Relaxed surfaces of Fe4O5 (Cmcm)

Miller indices refer to the conventional cell with roughly a = 2.9 Å, b = 9.8 Å, c = 12.6 Å. A slab's termination, or an adsorbate's site, needn't be the most stable one. Unless it was free, the lattice is the bulk crystal's, which may come from another functional.

A (130) slab with H added as an adsorbate (Fe32HO40, net moment 1 μB), relaxed in r2SCAN+U with the first 20 atoms held:
73
Lattice="6.6022 0 0 0 12.5926 0 0 0 22.9554" pbc="T T F"
O 0.779 3.147 5.879
Fe 2.68 3.143 6.222
Fe 6.461 1.541 6.518
Fe 6.467 4.758 6.519
O 4.346 1.866 6.58
O 4.354 4.429 6.584
O 1.779 0.561 6.927
O 1.784 5.724 6.925
Fe 3.734 0.075 7.039
Fe 3.735 6.215 7.037
O 5.694 12.245 7.147
O 5.698 6.651 7.15
Fe 1.026 7.699 7.376
O 3.12 8.031 7.393
O 3.127 10.852 7.397
Fe 1.018 11.196 7.378
Fe 4.526 9.441 7.77
O 0.076 9.448 7.895
Fe 4.723 3.147 8.123
O 2.637 3.147 8.34
Fe 1.766 1.409 8.71
O 6.408 1.869 8.68
O 6.395 4.417 8.687
Fe 1.791 4.889 8.737
O 3.668 0.551 9.02
O 3.676 5.779 8.993
Fe 5.698 6.291 9.113
Fe 5.711 12.564 9.1
O 1.029 6.767 9.349
O 1.002 12.102 9.362
Fe 2.919 11.09 9.522
Fe 2.94 7.79 9.567
O 5.077 8.099 9.746
O 5.038 10.788 9.733
Fe 0.005 9.458 9.994
O 1.966 9.438 10.081
O 4.656 3.106 10.257
Fe 0.051 3.143 10.469
O 1.699 1.764 10.696
O 1.639 4.468 10.728
Fe 3.739 1.449 10.927
Fe 3.792 4.816 10.909
O 5.591 0.561 11.065
O 5.698 5.776 11.1
Fe 1.037 6.354 11.341
Fe 1.011 12.563 11.402
O 3.048 6.784 11.521
O 2.976 11.978 11.464
O 0.208 10.763 11.74
Fe 4.953 7.698 11.757
O 0.3 8.144 11.796
Fe 4.831 11.187 11.781
O 4.092 9.427 12.25
Fe 2.047 9.69 12.176
O 0.05 3.105 12.5
Fe 2.167 3.248 12.597
O 3.596 1.82 12.787
Fe 5.722 1.386 13.054
O 3.687 4.525 13.077
Fe 5.729 4.891 13.085
O 0.967 0.331 13.328
O 1.041 5.842 13.264
Fe 2.988 6.271 13.47
O 4.901 12.136 13.544
O 4.965 6.867 13.565
Fe 2.924 12.557 13.604
Fe 0.54 7.852 13.983
Fe 0.044 11.096 13.961
O 2.146 10.62 14.078
Fe 4.307 8.769 14.252
O 2.525 7.889 14.38
O 6.075 9.352 14.632
H 2.219 10.032 14.838
